Relaxed surfaces of LuLa2B3O9 (P21/c)

Miller indices refer to the conventional cell with roughly a = 15.2 Å, b = 5.8 Å, c = 9.6 Å, beta = 123.3°. A slab's termination, or an adsorbate's site, needn't be the most stable one. Unless it was free, the lattice is the bulk crystal's, which may come from another functional.

A (011) slab (36 B, 24 La, 12 Lu and 108 O atoms), relaxed in r2SCAN:
180
Lattice="11.3158 0 0 3.9183 13.3891 0 0 0 29.2555" pbc="T T F"
O 1.19 0.166 8.031
O 11.339 2.652 8.038
O 10.268 4.857 8.119
O 9.054 7.258 8.105
O 6.345 11.418 8.175
B 11.255 3.964 8.422
O 8.078 9.449 8.442
B 6.151 12.765 8.377
La 2.492 2.433 8.456
Lu 8.654 11.601 8.569
O 10.067 13.337 8.611
La 11.528 6.991 8.67
B 9.022 8.485 8.711
O 4.927 2.371 8.798
O 3.899 4.479 8.761
O 10.964 11.179 8.763
O 13.099 9.138 8.924
B 11.118 12.522 8.919
O 3.322 0.004 9.008
B 5.004 3.717 9.006
O 2.559 6.936 9.003
B 2.844 8.292 9.057
La 10.451 0.681 9.157
O 12.321 4.456 9.182
La 8.205 5.343 9.254
O 4.149 8.613 9.348
Lu 6.016 9.585 9.384
O 6.11 4.259 9.634
O 10.033 8.712 9.627
O 12.212 13.016 9.61
O 8.7 2.651 9.737
O 6.543 7.176 9.815
O 14.613 11.585 9.868
La 6.582 1.625 10.418
Lu 12.607 10.696 10.35
La 4.326 6.18 10.469
B 9.614 3.119 10.64
O 8.514 11.362 10.617
B 4.375 11.921 10.605
O 2.366 2.296 10.765
B 7.278 7.688 10.867
O 5.417 11.071 10.949
O 10.673 2.329 11.029
O 11.464 6.707 11.02
O 4.534 13.255 10.981
O 9.576 4.425 11.08
O 8.398 7.021 11.305
O 6.915 8.929 11.31
B 9.629 11.754 11.318
B 3.445 2.868 11.411
B 12.507 7.487 11.532
La 7.049 13.238 11.523
La 12.18 4.381 11.624
O 12.241 8.817 11.662
O 10.635 10.893 11.661
O 4.478 2.067 11.809
O 3.4 4.184 11.777
Lu 9.984 8.692 11.809
O 9.666 13.043 11.775
O 2.322 6.852 11.969
O 13.333 11.703 12.439
O 8.35 0.998 12.576
O 7.233 3.115 12.588
O 6.013 5.597 12.607
O 3.426 9.761 12.828
Lu 5.671 9.878 12.92
La 10.844 0.806 13.032
B 8.247 2.296 13.01
O 4.987 7.703 12.994
B 14.436 11.089 12.963
La 8.556 5.327 13.195
B 5.984 6.801 13.276
O 7.242 11.541 13.333
O 8.713 9.627 13.411
O 2.14 0.726 13.573
O 1.05 2.833 13.57
O 4.095 11.844 13.614
O 11.076 5.267 13.677
O 10.214 7.466 13.699
La 11.266 12.406 13.7
O 9.249 2.817 13.804
La 5.072 3.596 13.751
B 8.374 10.898 13.782
B 2.119 2.053 13.947
Lu 2.921 7.881 13.907
B 11.251 6.605 14.005
O 6.997 7.079 14.155
O 5.667 1.004 14.49
O 3.508 5.441 14.521
O 11.606 9.984 14.596
O 12.381 6.961 14.659
O 9.163 11.504 14.734
O 3.085 2.551 14.765
O 5.673 9.866 15.101
B 6.633 1.503 15.309
Lu 9.75 9.064 15.349
B 12.735 10.339 15.251
O 10.819 0.739 15.451
B 4.296 6.047 15.474
La 7.599 13.349 15.504
La 1.405 4.539 15.555
O 8.575 5.101 15.642
O 13.772 9.479 15.556
O 12.91 11.678 15.578
O 7.702 0.723 15.686
O 6.612 2.83 15.683
O 3.957 7.318 15.844
O 5.428 5.404 15.923
B 6.687 10.144 15.98
La 4.114 11.618 16.061
B 0.506 1.26 16.245
La 9.224 2.75 16.223
B 9.55 5.856 16.293
Lu 7 7.067 16.335
O 7.684 9.242 16.262
O 9.244 7.184 16.427
O 6.658 11.348 16.649
O 1.519 0.441 16.668
O 11.718 2.558 16.68
O 10.653 5.242 16.816
O 10.348 10.093 17.286
O 4.275 1.489 17.446
Lu 2.686 8.253 17.447
O 3.004 3.902 17.48
O 9.271 12.761 17.478
O 2.036 6.052 17.594
O 11.745 8.128 17.594
La 11.807 12.564 17.632
La 5.621 3.707 17.732
B 11.479 9.458 17.723
B 5.307 0.688 17.845
B 3.041 5.191 17.937
O 5.755 8.016 17.946
O 4.273 9.924 17.95
O 9.395 1.226 18.226
O 12.522 10.238 18.235
O 14.41 12.52 18.176
O 8.136 3.69 18.275
O 7.253 5.873 18.306
B 5.392 9.257 18.388
O 6.386 1.26 18.491
B 10.454 0.437 18.616
O 4.157 5.582 18.638
B 8.296 5.024 18.651
La 2.17 1.931 18.838
La 8.345 10.765 18.786
Lu 11.38 6.249 18.905
O 9.374 5.359 19.387
O 6.127 9.768 19.441
O 11.368 0.905 19.518
O 11.775 3.929 19.645
O 2.638 8.233 19.628
O 6.56 12.686 19.621
Lu 6.655 7.36 19.872
O 8.521 8.332 19.907
La 4.466 11.602 20.002
La 9.617 2.875 20.098
O 11.666 12.489 20.074
O 5.43 3.552 20.247
B 9.826 8.653 20.198
B 7.667 13.228 20.25
B 1.553 4.423 20.336
O 10.887 7.807 20.331
O 10.111 10.009 20.252
O 3.825 1.184 20.458
O 1.707 5.766 20.492
B 3.648 8.459 20.545
O 8.772 12.466 20.495
O 2.604 3.608 20.644
La 12.458 9.954 20.585
Lu 4.016 5.344 20.687
La 6.26 1.123 20.8
O 4.593 7.496 20.814
B 12.732 12.981 20.833
B 6.52 4.18 20.878
O 6.326 5.527 21.081
O 13.718 12.088 21.136
O 8.729 0.903 21.218
O 7.562 3.389 21.225
O 3.617 9.687 21.151

A (100) slab (12 B, 8 La, 4 Lu and 36 O atoms), relaxed in r2SCAN with the first 20 atoms held:
60
Lattice="5.7936 0 0 0 9.7202 0 0 0 26.8291" pbc="T T F"
O 3.177 2.367 11.897
O 5.513 7.227 11.897
Lu 4.4 4.273 11.995
Lu 4.29 9.133 11.995
O 0.388 2.919 12.502
O 2.509 7.779 12.502
O 0.292 0.502 12.639
O 2.605 5.362 12.639
B 0.382 1.731 13.206
B 3.315 2.009 13.209
B 2.515 6.591 13.206
B 5.375 6.869 13.209
O 3.34 0.708 13.647
O 5.351 5.568 13.647
O 3.556 3.037 14.099
O 5.134 7.898 14.099
O 0.568 1.813 14.575
O 2.329 6.673 14.575
La 1.445 4.227 14.655
La 1.452 9.087 14.655
O 5.011 0.366 7.874
O 3.68 5.226 7.874
La 4.345 2.797 8.09
La 4.345 7.657 8.09
O 0.585 3.967 8.398
O 2.312 8.828 8.398
O 2.481 1.51 8.893
O 0.416 6.37 8.893
B 2.497 0.179 9.239
B 5.373 0.426 9.19
B 0.4 5.039 9.239
B 3.317 5.286 9.19
O 5.504 1.638 9.82
O 3.186 6.498 9.82
O 3.261 4.106 9.928
O 5.429 8.966 9.928
Lu 1.478 2.784 10.474
Lu 1.419 7.644 10.474
O 0.248 4.677 10.573
O 2.649 9.537 10.573
La 4.374 1.739 16.109
La 4.316 6.599 16.109
O 5.286 4.224 16.194
O 3.404 9.084 16.194
O 0.504 0.376 16.906
O 2.336 2.882 16.876
O 2.392 5.236 16.906
O 0.56 7.742 16.876
B 2.36 4.05 17.616
B 5.319 4.158 17.59
B 0.536 8.91 17.616
B 3.372 9.018 17.59
O 5.305 2.9 18.143
O 3.386 7.76 18.143
O 3.374 0.488 18.262
O 5.317 5.348 18.262
La 1.42 1.646 18.771
La 1.477 6.506 18.771
O 2.169 4.043 18.963
O 0.728 8.904 18.963

A (11-1) slab (36 B, 24 La, 12 Lu and 108 O atoms), relaxed in r2SCAN with the first 96 atoms held:
180
Lattice="11.3158 0 0 0.952 12.655 0 0 0 31.9405" pbc="T T F"
O 1.052 7.467 12.083
La 5.073 8.275 12.095
O 3.532 10.285 12.06
O 6.74 1.766 12.201
La 10.869 5.381 12.307
O 9.301 7.589 12.359
O 3.914 12.514 12.629
B 2.118 6.867 12.706
O 9.441 2.939 12.792
O 2.156 5.496 12.812
B 4.293 11.207 12.753
O 9.285 12.536 13.111
O 8.515 10.335 13.192
Lu 7.022 12.442 13.19
O 3.066 7.632 13.326
La 1.43 9.783 13.288
O 5.423 10.798 13.417
B 10.546 2.532 13.498
B 9.522 11.239 13.471
O 3.33 2.973 13.552
O 5.687 6.139 13.643
La 7.322 3.988 13.68
Lu 1.73 1.329 13.779
O 11.553 3.435 13.777
O 10.783 1.235 13.858
B 4.46 2.564 14.216
O 6.596 8.275 14.157
O 10.627 10.832 14.177
O 4.838 1.257 14.339
B 6.634 6.903 14.263
O 10.767 6.182 14.61
La 9.199 8.39 14.662
O 2.012 12.005 14.768
O 5.22 3.486 14.909
La 3.679 5.496 14.874
O 7.7 6.303 14.886
O 11.736 8.314 15.026
B 11.793 6.941 15.099
O 7.704 2.045 15.347
O 3.055 9.953 15.272
B 3.03 11.329 15.412
O 7.273 12.035 15.434
Lu 11.253 12.549 15.581
O 8.971 3.997 15.694
O 1.747 2.067 15.848
O 1.508 6.344 15.781
La 5.608 9.894 15.769
B 8.805 2.635 15.873
B 8.297 11.359 16.068
O 4.039 11.927 16.092
La 11.493 4.1 16.172
O 4.278 7.65 16.159
O 8.131 9.997 16.247
Lu 5.849 1.445 16.359
O 9.829 1.959 16.507
B 2.756 2.665 16.528
O 9.398 11.949 16.594
O 2.731 4.041 16.668
B 5.309 7.053 16.841
O 5.366 5.68 16.915
O 11.882 10.508 17.032
O 9.401 7.691 17.054
La 2.107 8.498 17.066
O 3.774 1.989 17.173
La 7.903 5.604 17.279
O 6.335 7.812 17.33
O 11.312 0.082 17.601
B 10.468 7.091 17.678
B 1.326 11.43 17.725
O 6.475 3.162 17.763
O 10.505 5.719 17.783
O 5.367 0.104 18.082
Lu 3.104 0.01 18.161
O 5.549 10.558 18.163
O 11.415 7.855 18.298
La 9.78 10.006 18.26
O 2.456 11.021 18.389
B 6.556 11.462 18.443
B 7.58 2.755 18.469
O 0.363 3.196 18.523
O 2.72 6.362 18.614
O 8.586 3.659 18.749
La 4.356 4.211 18.652
O 7.817 1.458 18.83
Lu 10.08 1.552 18.751
O 3.63 8.498 19.129
O 7.661 11.055 19.149
B 1.493 2.787 19.187
B 3.668 7.126 19.234
O 1.872 1.48 19.311
O 7.801 6.405 19.582
La 6.233 8.613 19.633
O 10.362 12.228 19.74
La 0.713 5.719 19.846
O 2.254 3.709 19.88
O 4.734 6.526 19.858
O 0.957 2.705 8.076
B 2.14 2.224 8.524
O 2.452 0.875 8.74
O 6.088 3.147 8.674
O 8.729 5.883 8.7
O 3.213 3.033 8.903
La 10.463 3.738 8.915
Lu 4.701 1.346 9.091
B 7.153 2.423 9.153
B 9.68 6.707 9.223
O 9.756 8.072 9.223
O 7.04 1.082 9.327
O 8.25 3.086 9.696
O 2.305 6.023 9.768
O 10.776 6.038 9.84
La 0.923 8.025 9.825
La 6.775 5.213 9.893
O 5.191 11.919 9.852
B 3.419 6.758 10.078
O 3.316 8.117 10.196
O 10.572 1.769 10.435
O 1.267 11.38 10.376
O 4.574 6.104 10.491
O 6.176 9.789 10.492
B 6.158 11.16 10.477
O 10.152 11.689 10.475
Lu 3.109 12.339 10.538
B 11.317 11.009 10.684
La 8.602 9.641 10.837
O 0.566 3.674 10.854
B 0.389 2.289 10.963
Lu 8.6 1.042 11.135
O 4.61 1.906 11.086
La 3.128 3.989 11.074
O 7.213 11.765 11.132
O 7.256 7.396 11.16
O 11.189 9.739 11.282
O 1.424 1.579 11.511
B 5.717 2.484 11.64
O 5.767 3.858 11.697
B 8.292 6.82 11.835
O 8.379 5.44 11.878
B 8.81 7.173 20.106
O 8.723 8.554 20.063
O 11.335 10.135 20.243
B 11.385 11.51 20.3
O 4.362 12.414 20.43
O 5.913 4.255 20.659
Lu 7.55 0.296 20.805
O 9.889 2.229 20.809
O 9.846 6.598 20.78
La 2.658 10.004 20.866
O 1.176 12.088 20.855
B 5.397 11.704 20.978
La 8.5 4.352 21.104
O 5.22 10.32 21.087
B 5.785 2.984 21.256
Lu 2.677 1.655 21.402
O 10.926 4.205 21.449
O 1.212 7.89 21.45
O 6.95 2.305 21.465
B 10.944 2.834 21.464
O 6.53 12.225 21.505
O 4.519 2.614 21.564
O 2.47 5.877 21.745
B 2.367 7.236 21.863
La 10.327 8.781 22.048
O 0.595 2.074 22.089
La 4.863 5.968 22.115
O 6.326 7.955 22.101
O 3.481 7.971 22.172
O 8.852 10.908 22.245
O 9.11 0.257 22.613
O 7.346 5.922 22.717
B 7.421 7.287 22.717
B 9.948 11.571 22.787
Lu 1.085 12.648 22.85
La 6.639 10.256 23.025
O 2.573 10.961 23.038
O 2.382 0.463 23.2
O 8.373 8.111 23.24
O 11.014 10.847 23.267
B 3.646 11.77 23.417
O 4.829 11.288 23.864

A (010) slab (24 B, 16 La, 8 Lu and 72 O atoms), relaxed in r2SCAN:
120
Lattice="9.7202 0 0 1.1083 12.6423 0 0 0 26.6663" pbc="T T F"
O 8.76 1.72 7.65
O 1.091 0.433 7.753
B 0.389 1.592 7.862
O 6.692 5.569 8.074
B 7.859 6.25 8.055
O 6.535 9.992 8.14
B 5.325 10.654 8.133
O 9.098 5.633 8.17
O 7.868 7.634 8.168
O 4.149 9.957 8.199
O 1.055 2.763 8.324
O 5.356 12.012 8.373
La 8.092 3.47 8.857
La 5.57 7.842 8.901
La 10.1 7.685 8.992
Lu 3.144 11.837 9.084
La 3.021 3.444 9.188
Lu 7.534 11.703 9.151
O 8.997 9.797 9.745
O 5.611 3.327 9.78
O 4.142 5.716 9.82
O 2.821 7.71 9.819
O 1.778 5.577 9.857
B 2.928 6.348 9.873
O 1.606 10.344 9.876
O 6.566 1.166 9.967
B 5.458 1.974 10.001
B 10.016 10.733 9.954
O 4.179 1.522 10.208
O 9.56 12.002 10.158
O 1.424 0.687 10.695
B 0.94 1.956 10.833
O 9.342 2.345 10.859
B 7.963 6.322 10.927
O 6.758 6.971 10.937
O 6.641 11.157 10.947
O 8.021 4.959 10.999
O 9.124 7.066 11.021
O 5.305 9.227 10.962
B 5.392 10.595 10.958
O 4.239 11.328 11.079
O 1.904 2.917 11.18
Lu 8.011 0.789 11.781
La 5.54 4.884 11.771
La 2.873 9.218 11.832
La 7.766 9.169 11.937
La 0.618 4.866 11.962
Lu 3.226 0.75 12.057
O 6.809 2.861 12.662
O 10.153 9.319 12.729
O 3.144 4.977 12.783
B 3.088 6.352 12.814
O 1.858 6.967 12.777
O 4.232 7.091 12.767
O 6.034 0.659 12.892
B 5.756 1.997 12.867
O 4.471 2.485 12.912
B 10.232 10.695 12.94
O 9.034 11.388 12.939
O 1.741 11.249 13.041
O 9.088 1.393 13.625
O 1.795 1.254 13.728
B 0.596 1.947 13.727
O 6.357 10.157 13.754
B 5.072 10.645 13.799
O 4.794 11.984 13.774
O 0.675 3.323 13.937
O 6.596 5.551 13.899
O 8.97 5.675 13.889
B 7.741 6.291 13.852
O 7.685 7.665 13.884
O 4.019 9.781 14.004
Lu 7.602 11.892 14.609
La 3.062 3.474 14.729
La 10.211 7.777 14.705
La 7.955 3.425 14.835
La 5.288 7.758 14.896
Lu 2.818 11.854 14.885
O 8.924 9.725 15.486
O 6.589 1.314 15.587
O 1.704 5.577 15.646
O 4.187 1.485 15.72
B 5.437 2.048 15.708
O 5.524 3.415 15.705
O 4.07 5.672 15.729
B 2.865 6.32 15.739
O 2.808 7.683 15.667
O 1.487 10.297 15.807
B 9.889 10.686 15.834
O 9.404 11.955 15.971
O 1.269 0.64 16.508
O 6.649 11.12 16.459
B 0.812 1.91 16.713
B 5.37 10.668 16.665
O 4.262 11.477 16.7
O 9.222 2.298 16.79
O 8.008 4.932 16.847
B 7.9 6.294 16.794
O 6.687 6.926 16.847
O 9.05 7.066 16.809
O 1.831 2.846 16.922
O 5.217 9.315 16.886
Lu 3.294 0.939 17.515
La 7.808 9.199 17.478
Lu 7.684 0.805 17.582
La 0.728 4.957 17.674
La 5.258 4.8 17.765
La 2.737 9.172 17.809
O 5.472 0.63 18.294
O 9.773 9.88 18.342
B 5.503 1.988 18.534
O 4.293 2.65 18.527
O 6.68 2.685 18.467
O 2.961 5.009 18.498
O 1.73 7.01 18.496
B 2.97 6.392 18.611
O 4.137 7.073 18.592
B 10.439 11.05 18.805
O 9.737 12.209 18.913
O 2.068 10.923 19.017
